Monoclinic Sr2Ag2In from first principles

The starting structure is a guess, made by putting other elements into another crystal's structure, and relaxing or resizing it with learned potentials.

Our DFT code relaxed the cell in r2SCAN, with our DFT code's soft PAW datasets, plane waves to 500 eV, Gaussian smearing of 0.1 eV. A copy was also relaxed with PBEsol (our DFT code) and the machine-learned potential PET-MAD-S 1.6.

Computing times, on virtual CPUs of a shared AMD EPYC server
Method | k-points | One run
r2SCAN (our DFT code) | 6×6×4 | 94 s on 1 CPU
r2SCAN (VASP) | 6×6×4 | not given
PBEsol (our DFT code) | 6×6×4 | 60 s on 1 CPU
r2SCAN+D4 (our DFT code) | 6×6×4 | 60 s on 1 CPU
TM (VASP) | 6×6×4 | not given
HSE06 (our DFT code) | 6×6×4 | 66 s on 8 CPUs
PET-MAD-S 1.6 | n/a | under 1 s on 1 CPU
One run is the wall time to compute the 10-atom cell from scratch, at fixed geometry with those k-points, plus any analysis of its bands, orbitals and charges, which differs between methods.

The density of states is a broadened average over interpolated bands, and can be 20% or more from the value at the Fermi level itself.

Property | Method and value
Formation energy (eV/atom) | r2SCAN gives −0.399, PBEsol gives −0.364, PET-MAD-S 1.6 gives −0.403
Volume per atom (Å³) | r2SCAN gives 28.32, PBEsol gives 27.27, PET-MAD-S 1.6 gives 28.47
Bulk modulus (GPa) | PBEsol gives 41, PET-MAD-S 1.6 gives 36
Density of states at E_F (states/eV per atom) | r2SCAN gives 0.60, PBEsol gives 0.62
Shear modulus (GPa) | PBEsol gives 16, PET-MAD-S 1.6 gives 14
Debye temperature from elasticity (K) | PBEsol gives 181, PET-MAD-S 1.6 gives 169
Highest phonon at Γ (cm⁻¹) | PBEsol gives 139, PET-MAD-S 1.6 gives 130

It has no band gap in r2SCAN. It has none in HSE06 either.

At 0 K, PBEsol finds no imaginary vibration at the zone centre.

The crystal is monoclinic, C2/c (No. 15), with a = 10.670 Å, b = 6.161 Å, c = 8.870 Å, β = 103.8°. Its sites are Sr 8f (0.1494, 0.144, 0.649); Ag 8f (0.3661, 0.134, 0.003); In 4e (0, 0.341, 1/4).